Relaxed structures: I4/mcm TiSb2(112) on P63mc AlN(0001)A

2 cells of TiSb2(112) on 12 of AlN(0001)A, with [3-1-1] along [1-100]; the film is strained by −1.5% and −3.0% in the plane and +2.3% along its normal. The learned potential PET-MAD placed the film on the substrate, for up to three pairs of terminations. DFT then relaxed up to 6 Å on each side of the interface, with the rest of the substrate held and the rest of the film rigid, and the same atoms of each slab alone.

The interface (108 Al, 108 N, 40 Sb and 20 Ti atoms), relaxed in r2SCAN+rVV10:
276
Lattice="0 10.7442 0 -9.3047 -5.3721 0 0 0 50.4" pbc="T T F"
Al -7.749 2.681 7.266
Al -1.546 2.681 7.266
Al -4.648 8.053 7.266
N -6.094 -1.859 8.113
N -7.751 1.018 8.11
N -1.548 1.018 8.11
N -9.195 3.513 8.113
N -6.311 3.517 8.111
N -2.992 3.513 8.113
N -0.107 3.517 8.111
N -4.649 6.39 8.11
N -3.209 8.889 8.111
N -4.652 0.893 8.349
N -7.754 6.265 8.349
N -1.551 6.265 8.349
Al -7.752 -0.898 8.513
Al -4.65 4.474 8.513
Al -1.548 9.846 8.513
Al -9.215 -3.635 8.869
Al -4.652 -0.798 8.868
Al -6.113 1.737 8.869
Al -3.188 1.736 8.868
Al -7.754 4.574 8.868
Al -1.551 4.574 8.868
Al -6.29 7.108 8.868
Al -3.012 7.109 8.869
Al -0.087 7.108 8.868
N -7.753 -0.894 10.528
N -1.55 -0.894 10.528
N -4.652 4.478 10.528
N -6.196 -3.574 10.732
N -4.652 -0.907 10.73
N -9.297 1.798 10.732
N -6.217 1.798 10.732
N -3.094 1.798 10.732
N -0.014 1.798 10.732
N -7.753 4.465 10.73
N -1.55 4.465 10.73
N -3.115 7.17 10.732
Al -7.757 -4.476 11.284
Al -9.292 -1.784 11.266
Al -6.215 -1.784 11.268
Al -3.089 -1.784 11.266
Al -7.756 0.883 11.268
Al -4.656 0.897 11.284
Al -1.553 0.883 11.268
Al -6.19 3.588 11.266
Al -3.113 3.588 11.268
Al -4.654 6.255 11.268
Al -1.554 6.269 11.284
Al -0.012 8.96 11.268
N -7.754 -4.477 13.162
N -6.203 -1.791 13.162
N -3.102 -1.791 13.162
N -7.754 0.895 13.162
N -4.652 0.895 13.162
N -1.551 0.895 13.162
N -6.203 3.581 13.162
N -3.102 3.581 13.162
N 0 3.581 13.162
N -4.652 6.267 13.162
N -1.551 6.267 13.162
N 0 8.954 13.162
Al -6.203 -3.581 13.75
Al -7.754 -0.895 13.75
Al -4.652 -0.895 13.75
Al -1.551 -0.895 13.75
Al -6.203 1.791 13.75
Al -3.102 1.791 13.75
Al 0 1.791 13.75
Al -7.754 4.477 13.75
Al -4.652 4.477 13.75
Al -1.551 4.477 13.75
Al -3.102 7.163 13.75
Al 0 7.163 13.75
N -6.203 -3.581 15.647
N -7.754 -0.895 15.647
N -4.652 -0.895 15.647
N -1.551 -0.895 15.647
N -6.203 1.791 15.647
N -3.102 1.791 15.647
N 0 1.791 15.647
N -7.754 4.477 15.647
N -4.652 4.477 15.647
N -1.551 4.477 15.647
N -3.102 7.163 15.647
N 0 7.163 15.647
Al -7.754 -4.477 16.236
Al -6.203 -1.791 16.236
Al -3.102 -1.791 16.236
Al -7.754 0.895 16.236
Al -4.652 0.895 16.236
Al -1.551 0.895 16.236
Al -6.203 3.581 16.236
Al -3.102 3.581 16.236
Al 0 3.581 16.236
Al -4.652 6.267 16.236
Al -1.551 6.267 16.236
Al 0 8.954 16.236
N -7.754 -4.477 18.133
N -6.203 -1.791 18.133
N -3.102 -1.791 18.133
N -7.754 0.895 18.133
N -4.652 0.895 18.133
N -1.551 0.895 18.133
N -6.203 3.581 18.133
N -3.102 3.581 18.133
N 0 3.581 18.133
N -4.652 6.267 18.133
N -1.551 6.267 18.133
N 0 8.954 18.133
Al -6.203 -3.581 18.722
Al -7.754 -0.895 18.722
Al -4.652 -0.895 18.722
Al -1.551 -0.895 18.722
Al -6.203 1.791 18.722
Al -3.102 1.791 18.722
Al 0 1.791 18.722
Al -7.754 4.477 18.722
Al -4.652 4.477 18.722
Al -1.551 4.477 18.722
Al -3.102 7.163 18.722
Al 0 7.163 18.722
N -6.203 -3.581 20.619
N -7.754 -0.895 20.619
N -4.652 -0.895 20.619
N -1.551 -0.895 20.619
N -6.203 1.791 20.619
N -3.102 1.791 20.619
N 0 1.791 20.619
N -7.754 4.477 20.619
N -4.652 4.477 20.619
N -1.551 4.477 20.619
N -3.102 7.163 20.619
N 0 7.163 20.619
Al -7.754 -4.477 21.208
Al -6.203 -1.791 21.208
Al -3.102 -1.791 21.208
Al -7.754 0.895 21.208
Al -4.652 0.895 21.208
Al -1.551 0.895 21.208
Al -6.203 3.581 21.208
Al -3.102 3.581 21.208
Al 0 3.581 21.208
Al -4.652 6.267 21.208
Al -1.551 6.267 21.208
Al 0 8.954 21.208
N -7.754 -4.477 23.105
N -6.203 -1.791 23.105
N -3.102 -1.791 23.105
N -7.754 0.895 23.105
N -4.652 0.895 23.105
N -1.551 0.895 23.105
N -6.203 3.581 23.105
N -3.102 3.581 23.105
N 0 3.581 23.105
N -4.652 6.267 23.105
N -1.551 6.267 23.105
N 0 8.954 23.105
Al -7.755 -0.907 23.678
Al -4.649 -0.897 23.704
Al -6.197 1.802 23.692
Al -3.11 1.8 23.695
Al -0.006 1.799 23.681
Al -7.749 4.468 23.683
Al -4.652 4.473 23.73
Al -1.56 4.471 23.705
Al -6.192 7.167 23.696
Al -3.107 7.163 23.695
Al -0.005 7.166 23.678
Al -1.556 9.844 23.68
N -6.197 -3.56 25.599
N -7.76 -0.926 25.577
N -4.649 -0.904 25.631
N -1.57 -0.904 25.57
N -6.206 1.798 25.584
N -3.13 1.792 25.585
N -0.028 1.813 25.588
N -7.764 4.476 25.567
N -4.657 4.468 25.628
N -1.565 4.468 25.607
N -3.106 7.164 25.583
N -0.01 7.168 25.58
Al -7.763 -4.475 26.076
Al -7.756 0.876 26.079
Al -1.585 0.89 26.11
Al -1.57 6.262 26.142
Al -0.012 8.97 26.146
Al -6.206 -1.773 26.198
Al -4.667 0.901 26.171
Al -0.018 3.601 26.197
Al -4.64 6.249 26.245
Al -3.092 8.929 26.216
Al -6.212 3.6 26.275
Al -3.126 3.569 26.3
N -7.771 -4.44 27.937
N -7.783 0.808 27.945
N -1.576 0.868 27.997
N -1.556 6.267 28.029
N -4.717 0.883 28.088
N -2.945 3.429 28.137
N -6.425 3.496 28.109
N -4.658 6.436 28.07
N -0.064 8.964 28.064
N -6.199 -1.742 28.22
N -0.004 3.613 28.191
N -3.062 8.928 28.162
Al -6.219 7.137 28.422
Al -6.284 1.787 28.529
Al -0.005 7.149 28.523
Al -0.016 1.773 28.569
Al -3.158 1.749 28.709
Al -7.778 4.529 28.652
Al -1.65 4.517 28.691
Al -3.118 7.062 28.715
Al -4.583 -0.873 28.755
Ti -7.784 -0.85 28.947
Ti -1.52 -0.799 28.883
Sb -8.814 -4.856 30.79
Sb -8.369 1.165 30.889
Sb -3.254 0.047 31.03
Sb -2.905 5.558 31.178
Sb -7.486 -1.67 32.038
Sb -7.512 3.711 32.46
Ti -0.556 5.082 32.918
Sb -1.462 2.418 33.047
Ti -5.128 5.139 33.035
Sb -1.511 7.739 32.989
Ti -5.141 -0.256 33.106
Ti -0.717 -0.322 33.062
Sb -4.327 2.454 33.07
Sb -4.373 7.797 33.109
Sb -7.504 -4.142 33.741
Sb -7.474 1.194 33.918
Sb -2.869 5.031 34.779
Sb -2.893 -0.315 34.861
Sb -8.957 -1.567 35.53
Sb -8.978 3.812 35.546
Sb -6.086 3.802 35.512
Ti -0.524 6.493 35.549
Sb -6.099 -1.587 35.55
Ti -0.507 1.142 35.571
Ti -5.196 6.492 35.611
Ti -5.197 1.113 35.657
Sb -2.858 2.606 36.304
Sb -2.851 7.965 36.31
Sb -7.508 -4.286 37.341
Sb -7.508 1.086 37.341
Ti -5.131 -2.799 38.072
Sb -4.278 -0.107 38.117
Sb -1.444 -0.133 38.073
Ti -5.131 2.573 38.072
Ti -0.583 2.555 38.084
Sb -1.444 5.239 38.073
Sb -4.278 5.265 38.117
Ti -0.583 7.928 38.084
Sb -7.488 -1.363 38.784
Sb -7.488 4.009 38.784
Sb -2.871 2.489 40.051
Sb -2.871 7.861 40.051
Sb -8.878 -4.082 40.505
Sb -8.878 1.291 40.505
Ti -0.437 3.991 40.521
Ti -0.437 9.363 40.521
Ti -5.268 -1.362 40.603
Sb -6.038 1.356 40.633
Ti -5.268 4.01 40.603
Sb -6.038 6.728 40.633
Sb -2.882 -0.108 41.52
Sb -2.882 5.264 41.52
Sb -7.34 -1.104 42.5
Sb -7.34 4.269 42.5
Ti -0.463 -0.069 42.836
Ti -0.463 5.303 42.836
Sb -0.454 2.66 43.24
Sb -0.454 8.032 43.24

The strained slab of I4/mcm TiSb2(112) alone (40 Sb and 20 Ti atoms), relaxed in r2SCAN+rVV10:
60
Lattice="0 10.7442 0 -9.3047 -5.3721 0 0 0 25.92" pbc="T T F"
Sb -0.713 1.05 6.551
Sb -0.713 6.422 6.551
Ti -0.808 3.796 6.921
Ti -0.808 9.168 6.92
Sb -3.229 -0.519 7.239
Sb -3.229 4.853 7.239
Sb -7.685 -1.55 8.27
Sb -7.685 3.822 8.27
Ti -5.277 -0.231 9.175
Sb -4.527 2.41 9.15
Ti -5.277 5.141 9.175
Sb -4.527 7.782 9.15
Ti -0.845 -0.24 9.255
Sb -1.692 2.462 9.299
Ti -0.845 5.133 9.255
Sb -1.692 7.834 9.299
Sb -7.687 -4.133 9.749
Sb -7.687 1.239 9.749
Sb -3.072 -0.299 11.004
Sb -3.072 5.073 11.004
Sb -9.103 -1.529 11.69
Sb -6.27 -1.529 11.683
Ti -5.428 1.168 11.717
Ti -0.676 1.16 11.723
Sb -9.103 3.843 11.69
Sb -6.27 3.843 11.683
Ti -5.428 6.541 11.717
Ti -0.676 6.532 11.723
Sb -3.052 2.613 12.467
Sb -3.052 7.985 12.467
Sb -7.698 -4.252 13.482
Sb -7.698 1.12 13.482
Ti -5.321 -2.765 14.213
Sb -1.634 -0.099 14.215
Ti -5.321 2.607 14.213
Ti -0.773 2.589 14.226
Sb -1.634 5.273 14.215
Ti -0.773 7.961 14.226
Sb -4.468 -0.073 14.259
Sb -4.468 5.299 14.259
Sb -7.678 -1.329 14.926
Sb -7.678 4.043 14.926
Sb -3.061 2.523 16.193
Sb -3.061 7.895 16.193
Sb -9.068 -4.048 16.646
Sb -9.068 1.324 16.646
Ti -5.458 -1.329 16.745
Ti -5.458 4.043 16.745
Ti -0.627 4.025 16.663
Ti -0.627 9.397 16.663
Sb -6.228 1.389 16.774
Sb -6.228 6.761 16.774
Sb -3.072 -0.074 17.662
Sb -3.072 5.298 17.662
Sb -7.53 -1.07 18.642
Sb -7.53 4.302 18.642
Ti -0.653 -0.035 18.978
Ti -0.653 5.337 18.978
Sb -0.644 2.693 19.382
Sb -0.644 8.065 19.382

The interface (108 Al, 108 N, 40 Sb and 20 Ti atoms), relaxed in r2SCAN+rVV10:
276
Lattice="0 10.7442 0 -9.3047 -5.3721 0 0 0 48" pbc="T T F"
N -6.183 -1.778 6.791
N -3.127 -1.78 6.793
N -4.653 0.866 6.794
N -9.284 3.594 6.791
N -6.229 3.592 6.793
N -3.081 3.594 6.791
N -0.026 3.592 6.793
N -7.755 6.238 6.794
N -1.552 6.238 6.794
Al -4.654 -0.897 7.24
Al -7.755 4.475 7.24
Al -1.552 4.475 7.24
Al -9.092 -3.46 7.327
Al -6.42 -3.458 7.326
Al -7.756 -1.145 7.326
Al -5.99 1.912 7.327
Al -3.318 1.915 7.326
Al -4.655 4.227 7.326
Al -2.889 7.284 7.327
Al -0.216 7.287 7.326
Al -1.553 9.599 7.326
N -7.755 -0.871 9.18
N -4.653 -0.896 9.209
N -1.552 -0.871 9.18
N -9.283 1.777 9.18
N -6.226 1.776 9.181
N -3.08 1.777 9.18
N -0.023 1.777 9.181
N -7.754 4.476 9.209
N -4.653 4.501 9.18
N -1.551 4.476 9.209
N -6.181 7.149 9.18
N -3.125 7.149 9.181
Al -6.179 -1.777 9.755
Al -3.127 -1.778 9.755
Al -7.755 0.894 9.781
Al -4.653 0.866 9.755
Al -1.552 0.894 9.781
Al -9.281 3.595 9.755
Al -6.229 3.595 9.755
Al -3.078 3.595 9.755
Al -0.026 3.595 9.755
Al -7.755 6.238 9.755
Al -1.552 6.238 9.755
Al -4.653 6.266 9.781
N -7.754 -4.477 11.652
N -6.203 -1.791 11.652
N -3.102 -1.791 11.652
N -7.754 0.895 11.652
N -4.652 0.895 11.652
N -1.551 0.895 11.652
N -6.203 3.581 11.652
N -3.102 3.581 11.652
N 0 3.581 11.652
N -4.652 6.267 11.652
N -1.551 6.267 11.652
N 0 8.954 11.652
Al -6.203 -3.581 12.241
Al -7.754 -0.895 12.241
Al -4.652 -0.895 12.241
Al -1.551 -0.895 12.241
Al -6.203 1.791 12.241
Al -3.102 1.791 12.241
Al 0 1.791 12.241
Al -7.754 4.477 12.241
Al -4.652 4.477 12.241
Al -1.551 4.477 12.241
Al -3.102 7.163 12.241
Al 0 7.163 12.241
N -6.203 -3.581 14.138
N -7.754 -0.895 14.138
N -4.652 -0.895 14.138
N -1.551 -0.895 14.138
N -6.203 1.791 14.138
N -3.102 1.791 14.138
N 0 1.791 14.138
N -7.754 4.477 14.138
N -4.652 4.477 14.138
N -1.551 4.477 14.138
N -3.102 7.163 14.138
N 0 7.163 14.138
Al -7.754 -4.477 14.726
Al -6.203 -1.791 14.726
Al -3.102 -1.791 14.726
Al -7.754 0.895 14.726
Al -4.652 0.895 14.726
Al -1.551 0.895 14.726
Al -6.203 3.581 14.726
Al -3.102 3.581 14.726
Al 0 3.581 14.726
Al -4.652 6.267 14.726
Al -1.551 6.267 14.726
Al 0 8.954 14.726
N -7.754 -4.477 16.624
N -6.203 -1.791 16.624
N -3.102 -1.791 16.624
N -7.754 0.895 16.624
N -4.652 0.895 16.624
N -1.551 0.895 16.624
N -6.203 3.581 16.624
N -3.102 3.581 16.624
N 0 3.581 16.624
N -4.652 6.267 16.624
N -1.551 6.267 16.624
N 0 8.954 16.624
Al -6.203 -3.581 17.212
Al -7.754 -0.895 17.212
Al -4.652 -0.895 17.212
Al -1.551 -0.895 17.212
Al -6.203 1.791 17.212
Al -3.102 1.791 17.212
Al 0 1.791 17.212
Al -7.754 4.477 17.212
Al -4.652 4.477 17.212
Al -1.551 4.477 17.212
Al -3.102 7.163 17.212
Al 0 7.163 17.212
N -6.203 -3.581 19.11
N -7.754 -0.895 19.11
N -4.652 -0.895 19.11
N -1.551 -0.895 19.11
N -6.203 1.791 19.11
N -3.102 1.791 19.11
N 0 1.791 19.11
N -7.754 4.477 19.11
N -4.652 4.477 19.11
N -1.551 4.477 19.11
N -3.102 7.163 19.11
N 0 7.163 19.11
Al -7.754 -4.477 19.698
Al -6.203 -1.791 19.698
Al -3.102 -1.791 19.698
Al -7.754 0.895 19.698
Al -4.652 0.895 19.698
Al -1.551 0.895 19.698
Al -6.203 3.581 19.698
Al -3.102 3.581 19.698
Al 0 3.581 19.698
Al -4.652 6.267 19.698
Al -1.551 6.267 19.698
Al 0 8.954 19.698
N -7.754 -4.477 21.596
N -6.203 -1.791 21.596
N -3.102 -1.791 21.596
N -7.754 0.895 21.596
N -4.652 0.895 21.596
N -1.551 0.895 21.596
N -6.203 3.581 21.596
N -3.102 3.581 21.596
N 0 3.581 21.596
N -4.652 6.267 21.596
N -1.551 6.267 21.596
N 0 8.954 21.596
Al -6.203 -3.581 22.184
Al -7.754 -0.895 22.184
Al -4.652 -0.895 22.184
Al -1.551 -0.895 22.184
Al -6.203 1.791 22.184
Al -3.102 1.791 22.184
Al 0 1.791 22.184
Al -7.754 4.477 22.184
Al -4.652 4.477 22.184
Al -1.551 4.477 22.184
Al -3.102 7.163 22.184
Al 0 7.163 22.184
N -6.189 -3.561 24.079
N -7.748 -0.91 24.116
N -4.642 -0.903 24.128
N -9.296 1.76 24.097
N -6.198 1.796 24.097
N -3.119 1.795 24.066
N -0.012 1.789 24.065
N -1.546 4.447 24.102
N -7.781 4.472 24.068
N -4.68 4.487 24.098
N -3.081 7.162 24.093
N -1.548 9.845 24.077
Al -7.756 -4.469 24.608
Al -1.569 0.897 24.641
Al -3.125 3.575 24.637
Al -4.643 6.291 24.648
Al -9.293 -1.826 24.708
Al -6.198 -1.79 24.707
Al -7.729 0.881 24.675
Al -4.645 0.903 24.676
Al -6.252 3.592 24.671
Al -1.547 6.235 24.664
Al -0.015 8.934 24.664
Al -3.066 8.951 24.705
N -7.731 -4.436 26.446
N -1.625 0.927 26.502
N -3.193 3.597 26.539
N -9.278 -1.875 26.648
N -7.691 0.878 26.6
N -4.636 0.906 26.591
N -6.308 3.636 26.591
N -1.529 6.179 26.58
N -4.625 6.303 26.559
N -3.026 8.949 26.628
N -0.031 8.858 26.556
N -6.168 -1.782 26.7
Al -9.287 1.715 27.023
Al -4.738 4.513 26.984
Al -4.564 -0.878 27.095
Al -1.568 4.378 27.147
Al -6.216 7.115 27.135
Al -7.772 -0.901 27.25
Al -0.02 1.606 27.193
Al -6.162 1.845 27.207
Al -3.095 1.816 27.186
Al -7.902 4.577 27.203
Al -3.048 7.145 27.201
Al -1.457 -0.798 27.301
N -9.277 5.371 28.36
N -5.705 2.083 28.967
N -2.929 7.009 29.011
Sb -2.106 3.269 29.531
Sb -6.612 6.103 29.635
Sb -2.749 -0.125 29.9
Sb -8.638 0.096 29.854
Ti -9.102 4.866 30.114
Sb -7.355 2.611 30.269
Sb -4.09 8.232 30.338
Ti -4.539 2.041 30.375
Ti -2.178 6.041 30.369
Ti -6.826 -1.985 30.496
Sb -0.013 2.189 31.037
Sb -4.628 4.827 31.129
Sb -1.013 8.167 31.887
Sb -5.732 0.045 32.033
Ti -8.233 -1.193 32.828
Ti -1.242 0.184 32.781
Ti -5.878 2.842 32.816
Ti -3.513 6.865 32.842
Sb -6.331 -3.328 32.935
Sb -1.654 4.723 32.948
Sb -7.77 4.964 32.911
Sb -3.082 2.264 32.958
Sb -3.664 -1.128 33.611
Sb -8.336 1.585 33.577
Sb -0.018 2.13 34.601
Sb -4.671 4.825 34.607
Sb -6.668 -1.034 35.363
Ti -2.472 0.841 35.362
Sb -5.238 1.413 35.355
Ti -7.125 3.527 35.362
Ti -0.129 4.913 35.361
Sb -2.015 7.024 35.363
Ti -4.782 7.599 35.361
Sb -0.586 9.472 35.355
Sb -2.573 3.612 36.116
Sb -7.226 6.298 36.116
Sb -3.606 -1.163 37.152
Sb -8.258 1.523 37.152
Ti -6.066 -2.469 37.886
Sb -8.844 -1.875 37.862
Sb -0.955 1.039 37.854
Ti -3.703 1.621 37.884
Sb -5.607 3.725 37.854
Ti -8.355 4.307 37.884
Ti -1.414 5.59 37.886
Sb -4.192 6.183 37.862
Sb -6.144 0.302 38.637
Sb -1.491 8.36 38.637
Sb -2.477 3.557 39.807
Sb -7.129 6.243 39.807
Ti -7.333 -1.625 40.256
Ti -5.071 2.302 40.252
Ti -2.681 6.433 40.256
Ti -0.419 10.36 40.252
Sb -4.65 -2.228 40.618
Sb -3.212 0.279 40.619
Sb -9.303 0.458 40.618
Sb -7.864 2.965 40.619
Sb -0.087 2.179 41.218
Sb -4.74 4.865 41.218

The strained slab of I4/mcm TiSb2(112) alone (40 Sb and 20 Ti atoms), relaxed in r2SCAN+rVV10:
60
Lattice="0 10.7442 0 -9.3047 -5.3721 0 0 0 25.6" pbc="T T F"
Sb -2.541 3.542 6.954
Sb -7.192 6.228 6.954
Sb -8.728 0.079 7.549
Sb -4.077 8.137 7.55
Sb -2.637 -0.112 7.551
Sb -7.29 2.575 7.552
Ti -6.881 -1.919 7.893
Ti -4.635 1.974 7.893
Ti -9.287 4.66 7.893
Ti -2.229 6.14 7.893
Sb -0.154 2.165 8.342
Sb -4.807 4.851 8.342
Sb -5.789 0.045 9.521
Sb -1.137 8.103 9.521
Sb -6.369 -3.363 10.317
Ti -8.265 -1.254 10.28
Ti -1.248 0.153 10.281
Sb -3.125 2.251 10.314
Ti -5.901 2.839 10.281
Sb -1.716 4.696 10.317
Sb -7.777 4.937 10.314
Ti -3.613 6.804 10.281
Sb -3.705 -1.157 11.039
Sb -8.358 1.529 11.039
Sb -0.053 2.107 12.042
Sb -4.706 4.793 12.042
Sb -6.705 -1.062 12.798
Ti -2.51 0.813 12.798
Sb -5.276 1.385 12.79
Ti -7.162 3.499 12.798
Ti -0.167 4.885 12.797
Sb -2.053 6.996 12.798
Ti -4.819 7.571 12.797
Sb -0.624 9.444 12.79
Sb -2.611 3.584 13.552
Sb -7.263 6.27 13.552
Sb -3.643 -1.191 14.587
Sb -8.296 1.495 14.587
Ti -6.104 -2.497 15.322
Sb -8.881 -1.903 15.298
Sb -0.992 1.011 15.289
Ti -3.74 1.593 15.32
Sb -5.645 3.697 15.289
Ti -8.393 4.279 15.32
Ti -1.451 5.562 15.322
Sb -4.229 6.155 15.298
Sb -6.181 0.274 16.073
Sb -1.529 8.332 16.073
Sb -2.514 3.529 17.243
Sb -7.167 6.215 17.243
Ti -7.371 -1.653 17.691
Ti -5.109 2.274 17.688
Ti -2.718 6.405 17.691
Ti -0.456 10.332 17.688
Sb -4.688 -2.256 18.054
Sb -3.249 0.251 18.054
Sb -7.901 2.937 18.054
Sb -0.035 5.802 18.054
Sb -0.125 2.151 18.653
Sb -4.777 4.837 18.653
